Relaxed surfaces of RbSi14Ni14Cl14Y21 (P-6)

Miller indices refer to the conventional cell with roughly a = 10.5 Å, c = 15.6 Å. A slab's termination, or an adsorbate's site, needn't be the most stable one. Unless it was free, the lattice is the bulk crystal's, which may come from another functional.

A (0001) slab (28 Cl, 28 Ni, 2 Rb, 28 Si and 42 Y atoms), relaxed in r2SCAN+rVV10:
128
Lattice="10.462 0 0 0 18.1207 0 0 0 31.5607" pbc="T T F"
Rb 10.454 18.116 7.975
Cl 4.459 0.847 10.245
Cl 0.736 2.124 10.2
Cl 7.489 3.418 10.247
Cl 8.977 13.844 10.248
Cl 1.473 16.419 10.201
Cl 8.241 17.694 10.2
Cl 3.729 4.729 10.256
Cl 0.005 6.024 10.258
Cl 6.73 7.327 10.258
Cl 2.991 8.629 10.259
Cl 9.719 9.93 10.259
Cl 5.982 11.228 10.258
Cl 2.242 12.531 10.257
Cl 5.225 15.116 10.254
Y 5.227 3.017 11.932
Y 1.501 4.332 11.949
Y 8.223 5.608 11.929
Y 4.486 6.902 11.924
Y 0.75 8.2 11.925
Y 7.476 9.495 11.922
Y 3.739 10.788 11.924
Y 0.004 12.084 11.928
Y 6.725 13.378 11.93
Y 2.255 0.433 11.981
Y 8.953 1.738 11.981
Y 3 14.655 11.951
Y 9.707 15.947 11.982
Y 5.955 17.252 11.953
Si 6.716 1.291 13.748
Si 2.99 2.595 13.749
Si 5.98 5.175 13.739
Si 2.246 6.478 13.747
Si 8.969 7.767 13.742
Si 5.234 9.06 13.741
Si 1.497 10.356 13.743
Si 8.223 11.651 13.741
Si 4.488 12.939 13.748
Si 10.46 0 13.752
Ni 0.748 2.16 13.841
Si 9.719 3.888 13.75
Ni 6.726 7.333 13.844
Ni 2.992 8.633 13.848
Ni 5.982 11.216 13.848
Si 0.752 14.233 13.751
Si 7.466 15.532 13.751
Ni 1.492 16.392 13.844
Si 3.733 16.819 13.755
Ni 8.215 17.69 13.841
Ni 4.478 0.862 13.86
Ni 7.473 3.45 13.852
Ni 3.738 4.75 13.855
Ni 0.002 6.044 13.853
Ni 9.716 9.924 13.851
Ni 2.245 12.51 13.857
Ni 8.967 13.807 13.854
Ni 5.229 15.098 13.86
Y 2.24 0.432 15.786
Y 8.969 1.724 15.782
Y 5.232 3.02 15.78
Y 1.497 4.315 15.781
Y 8.221 5.607 15.775
Y 4.486 6.904 15.776
Y 0.747 8.198 15.775
Y 7.471 9.492 15.775
Y 3.738 10.784 15.779
Y 0.001 12.08 15.781
Y 6.728 13.375 15.78
Y 2.99 14.667 15.786
Y 9.717 15.964 15.785
Y 5.978 17.258 15.785
Ni 4.485 0.864 17.71
Ni 0.751 2.156 17.713
Ni 7.476 3.45 17.704
Ni 3.736 4.747 17.706
Ni 10.46 6.037 17.701
Ni 6.723 7.332 17.717
Ni 2.984 8.629 17.72
Ni 9.709 9.922 17.701
Ni 5.979 11.22 17.72
Ni 2.242 12.511 17.708
Ni 8.969 13.81 17.706
Ni 5.233 15.104 17.708
Ni 1.496 16.394 17.717
Ni 8.223 17.693 17.713
Si 0.003 0 17.819
Si 6.728 1.296 17.818
Si 2.992 2.591 17.82
Si 9.719 3.879 17.813
Si 5.983 5.173 17.809
Si 2.235 6.472 17.81
Si 8.963 7.759 17.806
Si 5.229 9.06 17.809
Si 1.485 10.352 17.813
Si 8.221 11.655 17.811
Si 4.488 12.949 17.81
Si 0.749 14.235 17.821
Si 7.477 15.538 17.814
Si 3.738 16.828 17.818
Y 2.245 0.435 19.638
Y 8.97 1.728 19.637
Y 5.235 3.024 19.633
Y 1.495 4.318 19.63
Y 8.231 5.594 19.61
Y 4.476 6.887 19.579
Y 0.724 8.191 19.608
Y 7.486 9.493 19.58
Y 3.722 10.798 19.579
Y 10.458 12.077 19.628
Y 6.732 13.392 19.612
Y 2.992 14.668 19.632
Y 9.717 15.963 19.637
Y 5.981 17.26 19.635
Cl 4.488 0.87 21.301
Cl 0.751 2.167 21.303
Cl 7.473 3.471 21.304
Cl 3.746 4.784 21.313
Cl 10.456 6.056 21.307
Cl 9.69 9.908 21.316
Cl 2.258 12.479 21.313
Cl 8.96 13.79 21.305
Cl 5.236 15.084 21.302
Cl 1.499 16.387 21.303
Cl 8.222 17.69 21.302
Cl 6.704 7.359 21.36
Cl 3.01 8.634 21.361
Cl 5.967 11.184 21.361
Rb 5.223 9.055 23.585

A (12-31) slab (56 Cl, 56 Ni, 4 Rb, 56 Si and 84 Y atoms), relaxed in r2SCAN+rVV10 with the first 121 atoms held:
256
Lattice="18.8337 0 0 4.3049 23.5602 0 0 0 30.8963" pbc="T T F"
Y 2.927 1.803 12.808
Y 19.653 5.17 12.797
Y 17.619 8.528 12.786
Y 15.53 11.915 12.788
Y 13.423 15.246 12.784
Y 11.364 18.622 12.77
Y 9.292 21.971 12.796
Ni 8.952 3.197 12.91
Ni 6.875 6.567 12.904
Ni 4.79 9.927 12.906
Ni 2.728 13.292 12.904
Ni 19.477 16.652 12.906
Ni 17.4 20.022 12.899
Ni 15.322 23.386 12.904
Rb 13.022 8.03 13.05
Y 8.172 0.393 13.61
Y 6.097 3.757 13.606
Y 4.019 7.127 13.607
Y 1.944 10.493 13.606
Y 18.703 13.856 13.61
Y 16.628 17.222 13.607
Y 14.553 20.587 13.606
Cl 14.004 1.667 13.671
Cl 11.942 5.052 13.671
Cl 9.876 8.403 13.67
Cl 7.77 11.777 13.683
Cl 5.718 15.139 13.685
Cl 3.637 18.482 13.678
Cl 20.389 21.868 13.654
Si 5.239 0.899 14.293
Si 3.162 4.279 14.286
Si 19.921 7.639 14.296
Si 17.848 11.006 14.29
Si 15.762 14.375 14.293
Si 13.693 17.735 14.28
Si 11.624 21.098 14.286
Y 11.369 2.347 14.436
Y 9.261 5.71 14.435
Y 7.201 9.105 14.436
Y 5.12 12.434 14.413
Y 3.031 15.821 14.415
Y 19.832 19.198 14.431
Y 17.746 22.558 14.409
Cl 1.093 0.677 14.641
Cl 13.689 10.755 14.649
Cl 17.852 4.04 14.659
Cl 15.755 7.404 14.651
Cl 11.613 14.147 14.67
Cl 9.531 17.491 14.665
Cl 7.479 20.852 14.665
Si 17.074 19.82 15.148
Si 8.62 2.984 15.161
Si 6.535 6.359 15.153
Si 4.46 9.719 15.162
Si 21.219 13.085 15.156
Si 19.143 16.46 15.161
Si 14.997 23.178 15.153
Ni 4.08 2.516 15.422
Ni 2.005 5.882 15.427
Ni 18.752 9.241 15.428
Ni 16.675 12.61 15.422
Ni 14.608 15.981 15.428
Ni 12.528 19.336 15.422
Ni 10.461 22.706 15.429
Y 1.248 3.093 16.115
Y 18.01 6.442 16.142
Y 13.842 13.2 16.142
Y 11.808 16.559 16.131
Y 9.719 19.946 16.133
Y 7.611 23.276 16.13
Ni 7.284 4.492 16.245
Ni 5.206 7.856 16.249
Y 15.949 9.834 16.153
Ni 19.897 14.597 16.25
Ni 15.75 21.323 16.25
Ni 9.36 1.122 16.252
Ni 3.14 11.228 16.255
Ni 17.812 17.957 16.252
Rb 7.211 16.061 16.395
Y 6.511 1.692 16.953
Cl 12.354 2.953 17.023
Y 4.437 5.057 16.951
Cl 10.273 6.338 16.999
Y 2.36 8.423 16.955
Cl 8.192 9.698 17.016
Y 19.12 11.788 16.952
Cl 6.13 13.082 17.016
Y 17.041 15.157 16.953
Cl 4.064 16.433 17.015
Y 14.966 18.523 16.952
Cl 20.793 19.808 17.028
Y 12.891 21.887 16.955
Cl 18.74 23.169 17.031
Si 3.577 2.206 17.625
Si 1.507 5.568 17.632
Si 18.261 8.929 17.638
Si 16.184 12.31 17.632
Si 14.11 15.67 17.641
Si 12.036 19.037 17.635
Si 9.951 22.405 17.638
Y 11.748 0.292 17.76
Y 9.716 3.668 17.776
Y 7.63 7.028 17.755
Y 5.558 10.377 17.781
Y 3.45 13.74 17.781
Y 20.224 17.135 17.782
Y 18.142 20.465 17.758
Cl 18.248 1.961 18.01
Cl 16.196 5.322 18.011
Cl 14.115 8.707 17.986
Cl 12.04 12.071 18.005
Cl 9.943 15.434 17.996
Cl 7.877 18.785 17.995
Cl 5.801 22.177 18.015
Si 9.027 0.93 18.507
Si 6.958 4.291 18.494
Si 4.88 7.648 18.498
Si 2.808 11.014 18.507
Si 19.557 14.39 18.498
Si 17.482 17.749 18.508
Si 15.407 21.115 18.501
Cl 13.103 15.042 8.042
Cl 11.028 18.423 8.033
Cl 19.269 4.89 8.095
Cl 17.234 8.303 8.057
Cl 15.165 11.666 8.056
Cl 8.876 21.764 8.086
Cl 2.353 1.453 8.197
Y 17.108 10.547 9.534
Y 12.921 17.258 9.55
Y 4.496 0.437 9.582
Y 2.408 3.824 9.582
Y 19.141 7.159 9.564
Y 14.996 13.89 9.557
Y 10.839 20.625 9.557
Rb 22.992 23.471 9.686
Cl 15.483 0.216 10.271
Cl 13.368 3.606 10.33
Cl 9.237 10.318 10.349
Cl 7.14 13.7 10.324
Cl 5.057 17.069 10.311
Cl 21.83 20.473 10.28
Cl 11.359 7.001 10.445
Y 7.689 2.415 10.6
Y 5.61 5.79 10.599
Y 3.54 9.157 10.588
Y 20.301 12.518 10.595
Y 18.222 15.88 10.591
Y 16.144 19.243 10.593
Y 14.068 22.612 10.587
Si 4.808 2.966 10.883
Si 2.724 6.335 10.893
Si 19.496 9.698 10.882
Si 17.421 13.066 10.885
Si 15.336 16.423 10.891
Si 13.264 19.794 10.882
Si 11.187 23.152 10.894
Y 13.035 1.082 11.227
Y 10.946 4.408 11.208
Y 8.854 7.801 11.208
Y 6.834 11.185 11.222
Y 4.744 14.541 11.197
Y 21.504 17.893 11.229
Y 19.379 21.241 11.233
Cl 0.619 2.688 11.315
Cl 17.383 6.093 11.328
Cl 15.326 9.45 11.298
Cl 13.256 12.796 11.321
Cl 11.175 16.186 11.311
Cl 9.095 19.547 11.318
Cl 6.982 22.907 11.314
Si 10.297 1.699 11.78
Si 8.216 5.066 11.768
Si 6.14 8.444 11.779
Si 4.074 11.803 11.763
Si 20.832 15.166 11.767
Si 18.761 18.527 11.778
Si 16.674 21.906 11.767
Ni 5.724 1.206 12.063
Ni 3.649 4.576 12.059
Ni 1.586 7.95 12.066
Ni 18.34 11.308 12.06
Ni 16.269 14.678 12.065
Ni 14.192 18.043 12.058
Ni 12.119 21.407 12.062
Ni 4.498 0.456 18.836
Ni 2.415 3.81 18.829
Ni 19.186 7.181 18.836
Ni 17.105 10.548 18.825
Ni 15.031 13.914 18.831
Ni 12.944 17.273 18.831
Ni 10.866 20.642 18.829
Y 1.77 1.066 19.433
Y 18.502 4.47 19.432
Y 16.403 7.795 19.435
Y 14.328 11.158 19.429
Y 12.274 14.514 19.45
Y 10.21 17.909 19.461
Y 8.109 21.281 19.456
Ni 7.66 2.408 19.646
Ni 5.591 5.768 19.643
Ni 3.513 9.128 19.645
Ni 20.271 12.5 19.643
Ni 18.193 15.865 19.648
Rb 15.931 0.535 19.712
Ni 16.133 19.24 19.655
Ni 14.058 22.61 19.652
Y 4.825 2.99 20.348
Cl 12.794 0.886 20.448
Cl 10.658 4.236 20.448
Y 2.756 6.34 20.355
Cl 8.573 7.606 20.43
Y 19.512 9.711 20.356
Cl 6.502 10.979 20.434
Y 17.44 13.069 20.351
Cl 4.434 14.35 20.414
Y 15.361 16.438 20.357
Cl 21.181 17.72 20.442
Y 13.285 19.806 20.356
Cl 19.142 21.133 20.449
Y 11.211 23.175 20.352
Si 4.019 0.162 21.04
Si 1.91 3.504 21.027
Si 18.689 6.886 21.033
Si 16.607 10.241 21.011
Si 14.547 13.604 21.022
Si 12.467 16.969 21.028
Si 10.387 20.348 21.027
Y 10.017 1.555 21.073
Y 7.964 4.917 21.059
Y 5.895 8.277 21.059
Y 3.821 11.642 21.063
Y 20.575 15.009 21.059
Y 18.492 18.354 21.072
Y 16.389 21.722 21.072
Ni 2.605 1.61 21.895
Si 7.288 2.185 21.873
Ni 19.362 4.978 21.892
Si 5.23 5.551 21.872
Ni 17.314 8.361 21.896
Si 3.156 8.911 21.872
Ni 15.242 11.715 21.894
Si 19.923 12.281 21.872
Ni 13.185 15.086 21.902
Si 17.837 15.634 21.877
Ni 11.114 18.467 21.905
Si 15.765 19.006 21.883
Ni 9.028 21.833 21.906
Si 13.683 22.384 21.881
Ni 8.303 0.489 22.831
Ni 6.243 3.858 22.834
Ni 4.171 7.218 22.832
Ni 2.095 10.579 22.829
Ni 18.86 13.945 22.833
Ni 16.774 17.302 22.834
Ni 14.685 20.672 22.832

A (12-30) slab (56 Cl, 56 Ni, 4 Rb, 56 Si and 84 Y atoms), relaxed in r2SCAN+rVV10 with the first 128 atoms held:
256
Lattice="15.6607 0 0 0 27.6798 0 0 0 30.7433" pbc="T T F"
Cl 2.31 0.003 12.498
Ni 5.903 0 12.511
Ni 9.757 0 12.511
Cl 13.35 0.003 12.498
Cl 2.314 3.954 12.516
Ni 5.906 3.954 12.516
Ni 9.755 3.954 12.516
Cl 13.347 3.954 12.516
Cl 2.293 7.918 12.512
Ni 5.893 7.908 12.52
Ni 9.768 7.908 12.52
Cl 13.368 7.918 12.512
Cl 2.293 11.854 12.51
Ni 5.893 11.866 12.514
Ni 9.768 11.866 12.514
Cl 13.368 11.854 12.51
Cl 2.31 15.831 12.527
Ni 5.903 15.821 12.518
Ni 9.757 15.821 12.518
Cl 13.35 15.831 12.527
Cl 2.293 19.77 12.526
Ni 5.893 19.768 12.514
Ni 9.768 19.768 12.514
Cl 13.368 19.77 12.526
Cl 2.31 23.708 12.523
Ni 5.903 23.722 12.518
Ni 9.757 23.722 12.518
Cl 13.35 23.708 12.523
Y 3.993 1.977 13.639
Y 11.668 1.977 13.639
Y 4.021 17.782 13.649
Y 11.639 17.782 13.649
Y 7.83 1.976 13.656
Y 3.993 5.915 13.666
Y 7.83 5.931 13.66
Y 11.668 5.915 13.666
Y 4.021 9.884 13.672
Y 7.83 9.883 13.656
Y 11.639 9.884 13.672
Y 7.83 13.842 13.657
Y 3.993 13.856 13.667
Y 11.668 13.856 13.667
Y 7.83 17.796 13.656
Y 7.83 21.749 13.66
Y 4.021 21.762 13.651
Y 11.639 21.762 13.651
Y 3.976 25.703 13.657
Y 7.83 25.703 13.657
Y 11.684 25.703 13.657
Si 5.797 0 14.79
Si 9.863 0 14.79
Si 5.802 3.948 14.796
Si 9.858 3.948 14.796
Si 5.797 7.901 14.803
Si 9.863 7.901 14.803
Si 5.802 11.868 14.796
Si 9.858 11.868 14.796
Si 5.802 15.817 14.806
Si 9.858 15.817 14.806
Rb 0 19.771 14.799
Si 5.803 19.771 14.799
Si 9.857 19.771 14.799
Si 5.797 23.733 14.803
Si 9.863 23.733 14.803
Ni 5.893 1.974 15.938
Ni 9.768 1.974 15.938
Cl 2.31 5.914 15.947
Ni 5.903 5.927 15.943
Ni 9.757 5.927 15.943
Cl 13.35 5.914 15.947
Cl 2.31 9.888 15.922
Ni 5.903 9.886 15.936
Ni 9.757 9.886 15.936
Cl 13.35 9.888 15.922
Cl 2.314 13.84 15.94
Ni 5.906 13.84 15.94
Ni 9.755 13.84 15.94
Cl 13.347 13.84 15.94
Cl 2.293 17.803 15.936
Ni 5.893 17.794 15.944
Ni 9.768 17.794 15.944
Cl 13.368 17.803 15.936
Cl 2.293 21.74 15.935
Cl 13.368 21.74 15.935
Ni 5.893 21.752 15.939
Ni 9.768 21.752 15.939
Ni 5.903 25.707 15.943
Ni 9.757 25.707 15.943
Cl 2.293 1.976 15.951
Cl 13.368 1.976 15.951
Cl 2.31 25.717 15.952
Cl 13.35 25.717 15.952
Y 7.83 0.002 17.081
Y 4.021 3.967 17.076
Y 7.83 3.954 17.085
Y 11.639 3.967 17.076
Y 3.976 7.909 17.082
Y 7.83 7.909 17.082
Y 11.684 7.909 17.082
Y 3.993 11.863 17.064
Y 7.83 11.861 17.08
Y 11.668 11.863 17.064
Y 3.993 15.801 17.091
Y 7.83 15.816 17.084
Y 11.668 15.801 17.091
Y 4.021 19.77 17.097
Y 7.83 19.769 17.081
Y 11.639 19.77 17.097
Y 3.993 23.741 17.091
Y 7.83 23.728 17.082
Y 11.668 23.741 17.091
Y 4.021 27.668 17.074
Y 11.639 27.668 17.074
Rb 0 1.977 18.223
Si 5.803 1.977 18.223
Si 9.857 1.977 18.223
Si 5.797 5.939 18.228
Si 9.863 5.939 18.228
Si 5.797 9.886 18.215
Si 9.863 9.886 18.215
Si 5.802 13.834 18.22
Si 9.858 13.834 18.22
Si 5.797 17.787 18.228
Si 9.863 17.787 18.228
Si 5.802 21.754 18.22
Si 9.858 21.754 18.22
Si 5.802 25.703 18.23
Si 9.858 25.703 18.23
Cl 2.577 17.798 9.136
Cl 13.084 17.798 9.136
Cl 2.584 21.76 9.13
Cl 13.077 21.76 9.13
Cl 2.507 1.937 9.192
Cl 13.154 1.937 9.192
Cl 2.566 5.94 9.152
Cl 13.095 5.94 9.152
Cl 2.514 9.883 9.19
Cl 13.146 9.883 9.19
Cl 2.555 13.818 9.164
Cl 13.106 13.818 9.164
Cl 2.5 25.744 9.202
Cl 13.16 25.744 9.202
Rb 0 0.007 10.039
Y 3.942 19.772 10.34
Y 11.718 19.772 10.34
Y 4.043 -0.001 10.362
Y 11.618 -0.001 10.362
Y 3.943 3.965 10.373
Y 11.717 3.965 10.373
Y 3.982 7.891 10.362
Y 11.679 7.891 10.362
Y 3.982 11.88 10.361
Y 11.679 11.88 10.361
Y 3.919 15.818 10.361
Y 11.742 15.818 10.361
Y 3.943 23.714 10.374
Y 11.718 23.714 10.374
Y 7.83 3.963 10.568
Y 7.83 7.91 10.586
Y 7.83 11.869 10.586
Y 7.83 15.822 10.575
Y 7.83 19.766 10.58
Y 7.83 23.712 10.572
Y 7.83 27.676 10.579
Rb 0 9.892 11.198
Si 5.792 1.99 11.332
Si 9.868 1.99 11.332
Si 5.782 5.927 11.342
Si 9.878 5.927 11.342
Si 5.787 9.886 11.332
Si 9.874 9.886 11.332
Si 5.78 13.851 11.34
Si 9.881 13.851 11.34
Si 5.779 17.794 11.322
Si 9.882 17.794 11.322
Si 5.782 21.744 11.328
Si 9.878 21.744 11.328
Si 5.788 25.688 11.342
Si 9.873 25.688 11.342
Ni 5.919 0 19.431
Ni 9.741 0 19.431
Ni 5.917 3.958 19.428
Ni 9.744 3.958 19.428
Ni 5.926 7.914 19.423
Ni 9.734 7.914 19.423
Cl 2.336 11.86 19.437
Ni 5.927 11.86 19.419
Ni 9.734 11.86 19.419
Cl 13.324 11.86 19.437
Cl 2.327 15.818 19.437
Ni 5.928 15.811 19.423
Ni 9.733 15.811 19.423
Cl 13.333 15.818 19.437
Cl 2.325 19.774 19.418
Ni 5.931 19.77 19.42
Ni 9.73 19.77 19.42
Cl 13.335 19.774 19.418
Cl 2.33 23.735 19.447
Ni 5.933 23.725 19.427
Ni 9.728 23.725 19.427
Cl 13.33 23.735 19.447
Cl 2.295 0.024 19.452
Cl 13.365 0.024 19.452
Cl 2.295 3.93 19.451
Cl 13.366 3.93 19.451
Cl 2.33 7.898 19.452
Cl 13.331 7.898 19.452
Y 4.123 1.978 20.487
Y 11.538 1.978 20.487
Y 4.095 5.949 20.48
Y 11.565 5.949 20.48
Y 4.079 9.89 20.461
Y 11.581 9.89 20.461
Y 4.076 13.836 20.46
Y 11.584 13.836 20.46
Y 4.074 17.79 20.463
Y 11.587 17.79 20.463
Y 4.082 21.747 20.462
Y 11.579 21.747 20.462
Y 4.098 25.689 20.481
Y 11.563 25.689 20.481
Y 7.83 1.979 20.565
Y 7.83 5.939 20.561
Y 7.83 9.894 20.554
Y 7.83 13.84 20.561
Y 7.83 17.789 20.565
Y 7.83 21.739 20.562
Y 7.83 25.699 20.567
Si 5.862 3.965 21.699
Si 9.798 3.965 21.699
Si 5.864 7.921 21.692
Si 9.797 7.921 21.692
Si 5.855 11.865 21.686
Si 9.806 11.865 21.686
Si 5.849 15.814 21.688
Si 9.812 15.814 21.688
Si 5.847 19.765 21.685
Si 9.813 19.765 21.685
Si 5.862 23.715 21.696
Si 9.798 23.715 21.696
Si 5.862 27.674 21.703
Si 9.799 27.674 21.703
Ni 5.699 1.98 22.638
Ni 9.961 1.98 22.638
Ni 5.688 5.945 22.635
Ni 9.973 5.945 22.635
Ni 5.673 9.894 22.632
Ni 9.988 9.894 22.632
Ni 5.67 13.838 22.629
Ni 9.991 13.838 22.629
Ni 5.669 17.79 22.628
Ni 9.992 17.79 22.628
Ni 5.67 21.739 22.631
Ni 9.991 21.739 22.631
Ni 5.686 25.693 22.637
Ni 9.975 25.693 22.637

A (0001) slab (14 Cl, 14 Ni, 1 Rb, 14 Si and 21 Y atoms), relaxed in r2SCAN+rVV10 with the first 28 atoms held:
64
Lattice="10.462 0 0 -5.231 9.0603 0 0 0 29.2677" pbc="T T F"
Y 2.24 0.433 13.487
Y 8.966 1.723 13.487
Y 5.231 3.02 13.487
Y 1.497 4.316 13.487
Y -2.242 5.606 13.487
Y 4.486 6.903 13.487
Y 0.745 8.199 13.487
Ni 4.479 0.862 15.414
Ni 0.751 2.158 15.425
Ni 7.476 3.448 15.414
Ni 3.738 4.75 15.414
Ni 0 6.04 15.412
Ni -3.738 7.331 15.425
Ni 2.986 8.632 15.425
Si 0 0 15.514
Si 6.717 1.293 15.52
Si 2.992 2.597 15.52
Si -0.741 3.884 15.515
Si 5.984 5.171 15.52
Si 2.238 6.477 15.515
Si -1.497 7.76 15.515
Y 2.256 0.435 17.296
Y 8.957 1.736 17.296
Y 5.231 3.02 17.341
Y 1.5 4.332 17.325
Y -2.23 5.595 17.325
Y 4.48 6.889 17.296
Y 0.729 8.194 17.325
Cl 4.484 0.863 7.986
Cl 0.747 2.158 7.985
Cl 7.472 3.452 7.986
Cl 3.736 4.745 7.986
Cl 0 6.04 7.987
Cl -3.736 7.335 7.985
Cl 2.989 8.628 7.985
Y 2.242 0.432 9.635
Y 8.967 1.726 9.635
Y 5.231 3.02 9.636
Y 1.495 4.315 9.636
Y -2.242 5.608 9.636
Y 4.484 6.902 9.635
Y 0.747 8.198 9.636
Si 0 0 11.459
Si 6.725 1.294 11.46
Si 2.989 2.589 11.46
Si -0.747 3.882 11.46
Si 5.979 5.177 11.46
Si 2.242 6.472 11.46
Si -1.495 7.766 11.46
Ni 4.483 0.863 11.569
Ni 0.748 2.157 11.565
Ni 7.473 3.451 11.569
Ni 3.737 4.746 11.569
Ni 0 6.04 11.567
Ni -3.737 7.334 11.565
Ni 2.989 8.629 11.565
Cl 4.46 0.855 19.05
Cl 7.491 3.435 19.05
Cl 3.741 4.77 19.05
Cl 0 6.04 19.042
Cl 0.745 2.146 19.093
Cl -3.745 7.342 19.093
Cl 3 8.632 19.093
Rb 0 0 21.233

A (11-20) slab (28 Cl, 28 Ni, 2 Rb, 28 Si and 42 Y atoms), relaxed in r2SCAN+rVV10 with the first 45 atoms held:
128
Lattice="15.6607 0 0 0 18.1207 0 0 0 27.8442" pbc="T T F"
Cl 2.293 1.719 12.412
Ni 5.893 1.73 12.419
Ni 9.768 1.73 12.419
Cl 13.368 1.719 12.412
Si 5.797 7.768 12.411
Si 9.863 7.768 12.411
Y 3.993 13.789 12.426
Y 7.83 13.805 12.422
Y 11.668 13.789 12.426
Cl 2.31 5.621 13.181
Ni 5.903 5.612 13.17
Ni 9.757 5.612 13.17
Cl 13.35 5.621 13.181
Si 5.802 11.644 13.163
Si 9.858 11.644 13.163
Y 4.021 17.685 13.181
Y 7.83 17.687 13.165
Y 11.639 17.685 13.181
Y 3.993 3.465 13.926
Y 7.83 3.454 13.914
Y 11.668 3.465 13.926
Cl 2.293 9.489 13.924
Ni 5.893 9.489 13.912
Ni 9.768 9.489 13.912
Cl 13.368 9.489 13.924
Si 5.797 15.524 13.917
Si 9.863 15.524 13.917
Si 5.802 1.301 14.659
Si 9.858 1.301 14.659
Y 4.021 7.324 14.651
Y 7.83 7.337 14.661
Y 11.639 7.324 14.651
Cl 2.31 13.357 14.665
Ni 5.903 13.37 14.663
Ni 9.757 13.37 14.663
Cl 13.35 13.357 14.665
Si 5.802 5.176 15.415
Si 9.858 5.176 15.415
Y 4.021 11.232 15.405
Y 7.83 11.217 15.411
Y 11.639 11.232 15.405
Cl 2.31 17.264 15.392
Ni 5.903 17.259 15.404
Ni 9.757 17.259 15.404
Cl 13.35 17.264 15.392
Cl 2.634 14.647 7.942
Cl 13.027 14.647 7.942
Cl 2.543 0.406 8.777
Cl 13.118 0.406 8.777
Y 4.016 12.539 8.898
Y 11.644 12.539 8.898
Y 7.83 12.32 8.973
Si 5.712 10.344 9.31
Si 9.948 10.344 9.31
Cl 2.617 4.279 9.443
Cl 13.044 4.279 9.443
Y 3.999 16.35 9.561
Y 11.662 16.35 9.561
Y 7.83 16.319 9.756
Ni 5.957 8.294 10.248
Ni 9.704 8.294 10.248
Si 5.828 14.22 10.163
Si 9.833 14.22 10.163
Y 4.006 2.162 10.304
Y 11.655 2.162 10.304
Y 7.83 2.116 10.522
Cl 2.251 8.082 10.529
Cl 13.41 8.082 10.529
Rb 0 0.08 10.718
Si 5.796 0.005 10.888
Si 9.865 0.005 10.888
Y 3.966 6.079 10.949
Y 11.695 6.079 10.949
Ni 5.884 12.029 10.907
Ni 9.777 12.029 10.907
Cl 2.27 12.096 10.899
Cl 13.391 12.096 10.899
Y 7.83 6.09 11.069
Si 5.803 3.916 11.643
Si 9.858 3.916 11.643
Y 3.95 9.862 11.606
Y 7.83 9.882 11.624
Y 11.711 9.862 11.606
Cl 2.259 15.98 11.641
Cl 13.401 15.98 11.641
Ni 5.895 15.955 11.658
Ni 9.766 15.955 11.658
Rb 0 8.976 16.063
Si 5.851 9.039 16.102
Si 9.809 9.039 16.102
Y 4.059 15.111 16.102
Y 11.602 15.111 16.102
Ni 5.939 3.015 16.225
Ni 9.721 3.015 16.225
Y 7.83 15.104 16.203
Cl 2.341 3.028 16.252
Cl 13.319 3.028 16.252
Y 4.083 0.894 16.858
Y 11.577 0.894 16.858
Ni 5.925 6.914 16.945
Ni 9.736 6.914 16.945
Si 5.856 12.947 16.932
Si 9.805 12.947 16.932
Y 7.83 0.86 16.962
Cl 2.348 6.926 16.999
Cl 13.312 6.926 16.999
Ni 6.078 10.78 17.513
Ni 9.583 10.78 17.513
Y 4.113 4.78 17.644
Y 11.548 4.78 17.644
Cl 2.347 10.563 17.55
Cl 13.314 10.563 17.55
Si 5.833 16.834 17.642
Si 9.828 16.834 17.642
Y 7.83 4.792 17.763
Ni 5.625 14.722 18.211
Ni 10.036 14.722 18.211
Y 4.181 8.703 18.261
Y 11.48 8.703 18.261
Y 7.83 8.607 18.364
Si 5.88 2.598 18.458
Si 9.781 2.598 18.458
Ni 5.687 0.467 18.97
Ni 9.974 0.467 18.97
Si 5.821 6.573 19.216
Si 9.839 6.573 19.216
Ni 5.706 4.41 19.718
Ni 9.954 4.41 19.718
